Relaxed structures: Fm-3m NaBr(110) on Ia-3d Y3Al5O12(110)

4 cells of NaBr(110) on 1 of Y3Al5O12(110), with [1-11] along [1-1-1]; the film is strained by +1.7% and +1.7% in the plane and −1.1% along its normal. The learned potential PET-MAD placed the film on the substrate, for up to three pairs of terminations. DFT then relaxed up to 6 Å on each side of the interface, with the rest of the substrate held and the rest of the film rigid, and the same atoms of each slab alone.

The interface (50 Al, 36 Br, 36 Na, 120 O and 30 Y atoms), relaxed in r2SCAN+rVV10:
272
Lattice="10.3752 0 0 -3.4584 9.7819 0 0 0 53.76" pbc="T T F"
O 6.025 1.923 7.249
O 2.892 2.296 7.15
Y 6.268 4.743 7.504
Al 4.393 2.214 7.917
O -0.396 4.885 7.859
O 2.365 5.058 7.927
Y 1.126 3.179 8.018
O 9.148 1.067 8.145
Al 7.525 1.707 8.238
Y 0.945 6.583 8.344
O 2.607 8.514 8.257
O 4.731 6.338 8.486
O 7.456 6.003 8.597
Al 4.174 7.964 8.552
O 7.617 3.453 8.688
O 4.798 3.785 8.678
O 1.243 1.221 9.232
O 0.262 8.615 9.222
Al -1.569 4.86 9.282
Al 10.16 0.236 9.437
Al 3.474 4.933 9.357
Al 1.756 9.605 9.476
O 5.304 8.722 9.607
O 6.725 1.007 9.699
O 4.188 1.4 9.706
O 2.338 3.563 10.044
O -0.522 6.25 10.107
O -0.543 3.616 10.236
O 2.372 6.262 10.213
Al 2.487 1.818 10.268
Y 6.206 6.728 10.342
O -2.572 8.49 10.3
Al -0.863 7.964 10.372
Y 6.189 3.144 10.503
O 4.669 4.9 10.916
O 7.504 4.935 10.945
O 9.819 0.797 11.152
O 2.14 9.021 11.167
Al 9.49 2.49 11.512
Y 0.882 4.869 11.454
Y 7.756 0.021 11.586
Al 2.604 7.348 11.561
O 2.281 1.379 11.995
O 7.802 2.295 11.983
O 4.287 7.559 11.966
O -0.493 8.421 12.085
Al 4.314 4.298 12.531
Y -2.606 9.163 12.515
Y 4.281 0.581 12.594
O 5.27 2.787 12.563
Al 7.79 5.514 12.567
O 6.797 6.979 12.593
O 0.138 3.12 12.792
O 1.591 6.662 12.792
O 2.621 3.998 12.935
O -0.892 5.784 12.935
O 6.45 0.593 13.456
O 5.654 9.189 13.456
Al 1.729 2.446 13.624
Al 6.917 2.446 13.624
Al 0 7.336 13.624
Al 5.188 7.336 13.624
O 7.383 4.298 13.792
O 4.721 5.483 13.792
O 0.837 0.893 14.313
O 0.892 8.889 14.313
O 3.321 1.771 14.456
O -1.592 8.011 14.456
O 8.508 2.062 14.624
O 3.596 7.72 14.624
Al 9.511 0.611 14.683
Y -0.865 4.28 14.683
Y 2.594 5.502 14.683
Al 2.594 9.171 14.683
O 1.263 3.517 15.145
O 0.467 6.264 15.145
O 6.025 2.625 15.312
O 6.08 7.157 15.312
Y 2.594 0 15.742
Al 4.323 2.446 15.742
Y 6.052 4.891 15.742
Al -2.594 7.336 15.742
O 3.925 4.11 16.171
O 8.18 5.672 16.171
O 9.209 0.083 16.339
O 2.895 9.699 16.339
Y 7.781 1.834 16.8
Al 0.865 3.057 16.8
Al 0.865 6.725 16.8
Y 4.323 7.948 16.8
O -0.837 3.518 16.86
O 2.567 6.264 16.86
O 4.021 1.276 17.027
O -2.292 8.506 17.027
O 1.166 1.358 17.171
O 0.563 8.424 17.171
O 7.054 3.833 17.691
O 5.05 5.949 17.691
Al 0 0 17.859
Al 5.188 0 17.859
Al -1.729 4.891 17.859
Al 3.458 4.891 17.859
O 1.867 3.833 18.027
O -0.138 5.949 18.027
O 6.354 1.358 18.548
O 5.751 8.424 18.548
O 9.209 1.276 18.691
O 2.895 8.506 18.691
Y 2.594 1.834 18.918
Al 6.052 3.057 18.918
O 4.35 3.518 18.859
O 7.754 6.264 18.859
Al 6.052 6.725 18.918
Y -0.865 7.948 18.918
O 4.021 0.083 19.38
O -2.292 9.699 19.38
O -1.263 4.11 19.548
O 2.992 5.672 19.548
Y 7.781 0 19.977
Al -0.865 2.446 19.977
Y 0.865 4.891 19.977
Al 2.594 7.336 19.977
O 0.837 2.625 20.406
O 0.892 7.157 20.406
O 6.45 3.517 20.574
O 5.654 6.264 20.574
Al 4.323 0.611 21.036
Y 4.323 4.28 21.036
Y 7.781 5.502 21.036
Al -2.594 9.171 21.036
O 3.321 2.062 21.095
O -1.592 7.72 21.095
O 8.508 1.771 21.263
O 3.596 8.011 21.263
O 6.025 0.893 21.406
O 6.08 8.889 21.406
O 2.196 4.298 21.927
O -0.467 5.483 21.927
Al 1.729 2.446 22.095
Al 6.917 2.446 22.095
Al 0 7.336 22.095
Al 5.188 7.336 22.095
O 1.263 0.593 22.263
O 0.467 9.189 22.263
O 7.821 4.001 22.784
O 4.292 5.793 22.771
O 5.316 3.143 22.895
O 6.777 6.68 22.914
O 0.131 2.81 23.127
O 1.611 6.975 23.135
Y 2.61 9.136 23.126
Y 9.514 0.625 23.17
Al -0.846 4.286 23.181
Al 2.588 5.505 23.157
O 7.385 1.357 23.595
O 4.73 8.413 23.654
O 2.59 2.256 23.79
O -0.912 7.554 23.751
Y 2.581 0 24.12
Al 4.285 2.512 24.167
Y 6.062 4.895 24.204
Al -2.592 7.35 24.185
O 4.69 0.824 24.512
O -0.534 4.815 24.833
O 2.329 4.914 24.783
O -2.937 8.995 24.769
Al 7.772 1.827 25.239
Al 4.33 7.929 25.316
O 9.459 1.318 25.381
Y 0.902 3.098 25.367
O 2.631 8.493 25.393
O 4.657 3.611 25.474
O 7.52 6.201 25.482
Y 1.042 6.677 25.456
O 7.461 3.502 25.586
O 4.719 6.247 25.604
Al 5.093 0.154 26.109
O 0.138 8.8 26.18
Al -1.705 4.882 26.349
O 1.589 1.048 26.37
O 6.739 0.985 26.422
Al 3.473 4.945 26.427
Al -0.005 0.04 26.471
O 5.312 8.677 26.605
O 2.431 3.494 27.019
O -0.639 6.336 27.006
Al -1.112 7.959 27.027
O -0.544 3.605 27.126
O 2.35 6.207 27.079
O 4.405 1.301 27.351
Al 2.771 1.854 27.398
Y 6.007 3.171 27.362
Y 6.18 6.515 27.373
O -2.625 8.47 27.581
O 7.457 4.874 27.736
O 4.723 4.859 27.845
O 9.72 0.899 28.13
Y 7.689 0.019 28.172
Al 9.181 2.588 28.335
Na 0.856 5.087 28.262
O 7.528 2.133 28.718
Na -2.845 9.47 29.701
Na 3.727 5.017 29.789
Br 2.328 1.977 29.868
Br 5.456 7.493 30.04
Br 2.229 9.394 30.195
Br -0.935 4.1 30.306
Na 7.236 2.11 30.858
Na 7.414 5.837 32.044
Br -1.345 8.234 32.044
Na 3.876 0.804 32.106
Br 5.44 3.577 32.143
Br 2.189 5.726 32.15
Br 9.171 0.809 32.3
Na 3.816 8.18 32.305
Na 0.626 3.231 32.367
Na 0.412 7.008 34.096
Br -1.291 4.548 34.227
Br 5.657 6.98 34.245
Na -2.952 9.358 34.232
Br 2.256 2.043 34.28
Na 7.382 2.128 34.321
Na 3.868 4.603 34.275
Br 2.162 9.488 34.254
Na 3.92 0.877 36.318
Br 9.108 0.877 36.318
Na 0.462 3.322 36.318
Br 5.649 3.322 36.318
Br 2.191 5.768 36.318
Na 7.378 5.768 36.318
Br -1.268 8.213 36.318
Na 3.92 8.213 36.318
Br 2.191 2.1 38.376
Na 7.378 2.1 38.376
Br -1.268 4.545 38.376
Na 3.92 4.545 38.376
Na 0.462 6.991 38.376
Br 5.649 6.991 38.376
Na -2.997 9.436 38.376
Br 2.191 9.436 38.376
Na 3.92 0.877 40.435
Br 9.108 0.877 40.435
Na 0.462 3.322 40.435
Br 5.649 3.322 40.435
Br 2.191 5.768 40.435
Na 7.378 5.768 40.435
Br -1.268 8.213 40.435
Na 3.92 8.213 40.435
Br 2.192 2.101 42.508
Na 7.375 2.101 42.462
Br -1.266 4.546 42.508
Na 3.917 4.546 42.462
Na 0.458 6.992 42.462
Br 5.651 6.992 42.508
Na -3 9.437 42.462
Br 2.192 9.437 42.508
Br 9.107 0.881 44.527
Br 5.649 3.327 44.527
Br 2.191 5.772 44.527
Br -1.268 8.218 44.527
Na 3.927 0.882 44.65
Na 0.468 3.327 44.65
Na 7.385 5.773 44.65
Na 3.927 8.218 44.65
Na 7.377 2.108 46.419
Na 3.919 4.553 46.419
Na 0.46 6.999 46.419
Na -2.998 9.444 46.419
Br 2.195 2.1 46.638
Br -1.263 4.546 46.638
Br 5.654 6.991 46.638
Br 2.195 9.437 46.638

The strained slab of Fm-3m NaBr(110) alone (36 Br and 36 Na atoms), relaxed in r2SCAN+rVV10:
72
Lattice="10.3752 0 0 -3.4584 9.7819 0 0 0 30.24" pbc="T T F"
Br 2.201 2.081 6.858
Br -1.254 4.531 6.859
Br 5.663 6.974 6.857
Br 2.202 9.419 6.858
Na 7.386 2.094 7.071
Na 3.923 4.535 7.069
Na 0.46 6.976 7.073
Na -2.992 9.425 7.073
Na 3.934 0.861 8.836
Na 0.475 3.308 8.839
Na 7.389 5.755 8.841
Na 3.929 8.201 8.836
Br 9.114 0.865 8.969
Br 5.655 3.311 8.967
Br 2.197 5.755 8.968
Br -1.261 8.201 8.972
Br 2.2 2.087 10.993
Na 7.383 2.087 11.035
Br -1.259 4.53 10.994
Na 3.926 4.535 11.037
Na 0.466 6.977 11.035
Br 5.657 6.975 10.991
Na -2.99 9.426 11.038
Br 2.199 9.422 10.993
Na 3.927 0.862 13.063
Br 9.115 0.862 13.063
Na 0.469 3.308 13.063
Br 5.656 3.308 13.063
Br 2.198 5.753 13.063
Na 7.386 5.753 13.063
Br -1.26 8.199 13.063
Na 3.927 8.199 13.063
Br 2.198 2.085 15.121
Na 7.386 2.085 15.121
Br -1.26 4.53 15.121
Na 3.927 4.53 15.121
Na 0.469 6.976 15.121
Br 5.656 6.976 15.121
Na -2.99 9.421 15.121
Br 2.198 9.421 15.121
Na 3.927 0.862 17.18
Br 9.115 0.862 17.18
Na 0.469 3.308 17.18
Br 5.656 3.308 17.18
Br 2.198 5.753 17.18
Na 7.386 5.753 17.18
Br -1.26 8.199 17.18
Na 3.927 8.199 17.18
Na 7.382 2.086 19.207
Na 3.924 4.532 19.207
Na 0.466 6.977 19.207
Na -2.993 9.423 19.207
Br 2.2 2.086 19.253
Br -1.259 4.532 19.253
Br 5.658 6.977 19.253
Br 2.2 9.423 19.253
Br 9.115 0.867 21.272
Br 5.656 3.312 21.272
Br 2.198 5.758 21.272
Br -1.261 8.203 21.272
Na 3.934 0.867 21.395
Na 0.475 3.313 21.395
Na 7.392 5.758 21.395
Na 3.934 8.204 21.395
Na 7.384 2.093 23.164
Na 3.926 4.539 23.164
Na 0.467 6.984 23.164
Na -2.991 9.43 23.164
Br 2.202 2.086 23.383
Br -1.256 4.531 23.383
Br 5.661 6.977 23.383
Br 2.202 9.422 23.383
